Relaxed point defects in TiAs (P63/mmc)

Each is one defect in a periodic cell, named by the atoms that it adds and removes. Nearby atoms may have rearranged, and its site needn't be the most stable one. Unless it was free, the lattice is the bulk crystal's, which may come from another functional.

One interstitial O atom (As28OTi28), relaxed in r2SCAN with the lattice free:
57
Lattice="7.2951 6.3177 0 1.8238 -9.4766 0 0 0 -12.1121" pbc="T T T"
As 3.609 -6.333 -12.08
As 5.505 -3.183 -12.08
As 1.83 -3.117 -12.08
As 0 0.001 -12.081
Ti 1.804 -7.371 -10.655
Ti 3.648 -4.211 -10.713
Ti 7.306 -4.228 -10.655
Ti 1.833 -1.034 -10.655
Ti 5.487 -1.043 -10.704
Ti 3.648 2.089 -10.704
Ti 7.28 2.116 -10.704
As 5.413 -5.301 -9.113
As 1.821 -5.194 -9.113
As 3.71 -2.137 -9.113
As 7.278 -2.101 -9.069
As 1.836 1.067 -9.069
As 5.472 1.054 -9.085
As 7.301 4.196 -9.069
Ti 1.818 -7.17 -7.524
Ti 7.126 -4.316 -7.524
Ti 3.648 -4.211 -7.455
Ti 2 -1.146 -7.524
Ti 5.481 -1.057 -7.474
Ti 3.639 2.101 -7.474
Ti 7.295 2.117 -7.474
As 0 0.001 -6.694
As 3.658 -6.337 -6.006
As 1.802 -3.157 -6.006
As 5.484 -3.139 -6.006
As 3.644 0.022 -6.014
As 7.279 -0.013 -6.014
As 5.492 3.152 -6.014
Ti 1.82 -5.28 -4.611
Ti 5.487 -5.259 -4.611
Ti 7.458 -2.191 -4.626
Ti 3.636 -2.094 -4.611
Ti 1.668 0.956 -4.626
Ti 5.472 1.054 -4.599
Ti 7.289 4.396 -4.626
O 0 0.001 -4.314
As 3.648 -4.211 -3.018
As 5.522 -1.077 -3.038
As 3.601 2.075 -3.038
As 7.292 2.163 -3.038
As 1.824 -7.24 -2.903
As 7.183 -4.275 -2.903
As 1.936 -1.117 -2.903
Ti 5.407 -5.306 -1.392
Ti 1.82 -5.187 -1.392
Ti 3.716 -2.14 -1.392
Ti 7.302 -2.105 -1.402
Ti 1.821 1.048 -1.402
Ti 5.472 1.054 -1.429
Ti 7.292 4.218 -1.402
As 3.659 -0.014 0.001
As 7.303 0.018 0.001
As 5.453 3.157 0.001
